Relaxed structures from a DFT study of CH3NH2 adsorbed on Ir(111)

They can include metastable forms and reference structures, such as a clean host or a free molecule. Learned potentials proposed many of the starting structures, and made any amorphous part.

A slab (CH5Ir96N), relaxed in rev-vdW-DF2 with the first 64 atoms held:
103
Lattice="10.9144 0 0 -5.4572 9.4522 0 0 0 27.5" pbc="T T F"
Ir 1.364 0.788 6
Ir 4.093 0.788 6
Ir 6.822 0.788 6
Ir 9.55 0.788 6
Ir 0 3.151 6
Ir 2.729 3.151 6
Ir 5.457 3.151 6
Ir 8.186 3.151 6
Ir -1.364 5.514 6
Ir 1.364 5.514 6
Ir 4.093 5.514 6
Ir 6.822 5.514 6
Ir -2.729 7.877 6
Ir 0 7.877 6
Ir 2.729 7.877 6
Ir 5.457 7.877 6
Ir 0 0 8.228
Ir 2.729 0 8.228
Ir 5.457 0 8.228
Ir 8.186 0 8.228
Ir -1.364 2.363 8.228
Ir 1.364 2.363 8.228
Ir 4.093 2.363 8.228
Ir 6.822 2.363 8.228
Ir -2.729 4.726 8.228
Ir 0 4.726 8.228
Ir 2.729 4.726 8.228
Ir 5.457 4.726 8.228
Ir -4.093 7.089 8.228
Ir -1.364 7.089 8.228
Ir 1.364 7.089 8.228
Ir 4.093 7.089 8.228
Ir 0 1.575 10.456
Ir 2.729 1.575 10.456
Ir 5.457 1.575 10.456
Ir 8.186 1.575 10.456
Ir -1.364 3.938 10.456
Ir 1.364 3.938 10.456
Ir 4.093 3.938 10.456
Ir 6.822 3.938 10.456
Ir -2.729 6.301 10.456
Ir 0 6.301 10.456
Ir 2.729 6.301 10.456
Ir 5.457 6.301 10.456
Ir -4.093 8.665 10.456
Ir -1.364 8.665 10.456
Ir 1.364 8.665 10.456
Ir 4.093 8.665 10.456
Ir 1.364 0.788 12.684
Ir 4.093 0.788 12.684
Ir 6.822 0.788 12.684
Ir 9.55 0.788 12.684
Ir 0 3.151 12.684
Ir 2.729 3.151 12.684
Ir 5.457 3.151 12.684
Ir 8.186 3.151 12.684
Ir -1.364 5.514 12.684
Ir 1.364 5.514 12.684
Ir 4.093 5.514 12.684
Ir 6.822 5.514 12.684
Ir -2.729 7.877 12.684
Ir 0 7.877 12.684
Ir 2.729 7.877 12.684
Ir 5.457 7.877 12.684
Ir -1.361 2.356 14.899
Ir 1.369 2.361 14.901
Ir 4.097 2.358 14.901
Ir 6.825 2.356 14.899
Ir -2.725 4.724 14.901
Ir 0.007 4.725 14.896
Ir 2.732 4.725 14.899
Ir 5.462 4.724 14.901
Ir -4.089 7.086 14.901
Ir -1.355 7.089 14.899
Ir 1.369 7.097 14.925
Ir 4.092 7.088 14.9
Ir -5.455 9.45 14.899
Ir 0.013 9.444 14.926
Ir 2.721 9.441 14.926
Ir -2.724 9.451 14.899
Ir 0.012 1.568 17.082
Ir 2.738 1.569 17.084
Ir 5.461 1.591 17.083
Ir 8.204 1.589 17.076
Ir -1.351 3.931 17.085
Ir 1.376 3.93 17.083
Ir 4.105 3.931 17.084
Ir 6.834 3.933 17.083
Ir -2.716 6.293 17.084
Ir -0.002 6.278 17.078
Ir 2.755 6.274 17.083
Ir 5.47 6.294 17.085
Ir -4.079 8.657 17.083
Ir -1.375 8.653 17.081
Ir 4.129 8.654 17.078
Ir 1.383 8.66 17.182
N 1.287 8.597 19.335
H 1.218 7.597 19.558
H 0.374 9.012 19.559
H 7.861 0.847 19.895
H 3.316 8.769 19.894
C 2.353 9.232 20.146
H 2.142 9.106 21.22

A slab (CH5Ir96N), relaxed in rev-vdW-DF2 with the first 64 atoms held:
103
Lattice="10.9144 0 0 -5.4572 9.4522 0 0 0 27.5" pbc="T T F"
Ir 1.364 0.788 6
Ir 4.093 0.788 6
Ir 6.822 0.788 6
Ir 9.55 0.788 6
Ir 0 3.151 6
Ir 2.729 3.151 6
Ir 5.457 3.151 6
Ir 8.186 3.151 6
Ir -1.364 5.514 6
Ir 1.364 5.514 6
Ir 4.093 5.514 6
Ir 6.822 5.514 6
Ir -2.729 7.877 6
Ir 0 7.877 6
Ir 2.729 7.877 6
Ir 5.457 7.877 6
Ir 0 0 8.228
Ir 2.729 0 8.228
Ir 5.457 0 8.228
Ir 8.186 0 8.228
Ir -1.364 2.363 8.228
Ir 1.364 2.363 8.228
Ir 4.093 2.363 8.228
Ir 6.822 2.363 8.228
Ir -2.729 4.726 8.228
Ir 0 4.726 8.228
Ir 2.729 4.726 8.228
Ir 5.457 4.726 8.228
Ir -4.093 7.089 8.228
Ir -1.364 7.089 8.228
Ir 1.364 7.089 8.228
Ir 4.093 7.089 8.228
Ir 0 1.575 10.456
Ir 2.729 1.575 10.456
Ir 5.457 1.575 10.456
Ir 8.186 1.575 10.456
Ir -1.364 3.938 10.456
Ir 1.364 3.938 10.456
Ir 4.093 3.938 10.456
Ir 6.822 3.938 10.456
Ir -2.729 6.301 10.456
Ir 0 6.301 10.456
Ir 2.729 6.301 10.456
Ir 5.457 6.301 10.456
Ir -4.093 8.665 10.456
Ir -1.364 8.665 10.456
Ir 1.364 8.665 10.456
Ir 4.093 8.665 10.456
Ir 1.364 0.788 12.684
Ir 4.093 0.788 12.684
Ir 6.822 0.788 12.684
Ir 9.55 0.788 12.684
Ir 0 3.151 12.684
Ir 2.729 3.151 12.684
Ir 5.457 3.151 12.684
Ir 8.186 3.151 12.684
Ir -1.364 5.514 12.684
Ir 1.364 5.514 12.684
Ir 4.093 5.514 12.684
Ir 6.822 5.514 12.684
Ir -2.729 7.877 12.684
Ir 0 7.877 12.684
Ir 2.729 7.877 12.684
Ir 5.457 7.877 12.684
Ir 2.733 -0.001 14.898
Ir -1.361 2.357 14.898
Ir 1.368 2.361 14.901
Ir 4.096 2.359 14.898
Ir 6.826 2.355 14.9
Ir -2.724 4.723 14.902
Ir 0.007 4.726 14.898
Ir 2.732 4.726 14.899
Ir 5.462 4.724 14.901
Ir -4.088 7.086 14.901
Ir -1.355 7.089 14.9
Ir 1.369 7.1 14.926
Ir 4.094 7.089 14.9
Ir -5.455 9.45 14.899
Ir 0.011 9.446 14.923
Ir 2.722 9.443 14.926
Ir 0.013 1.569 17.083
Ir 2.74 1.569 17.083
Ir 5.462 1.59 17.081
Ir 8.204 1.588 17.08
Ir -1.351 3.93 17.085
Ir 1.376 3.93 17.083
Ir 4.106 3.93 17.083
Ir 6.835 3.933 17.084
Ir -2.717 6.293 17.084
Ir -0.002 6.28 17.081
Ir 2.753 6.273 17.078
Ir 5.471 6.294 17.084
Ir -4.079 8.658 17.083
Ir -1.375 8.653 17.081
Ir 4.13 8.658 17.078
Ir 1.384 8.653 17.184
N 1.291 8.71 19.337
H 6.676 0.258 19.559
H 0.381 8.29 19.561
H 2.42 7.013 19.891
H 3.322 8.55 19.892
C 2.363 8.08 20.145
H 2.152 8.203 21.218
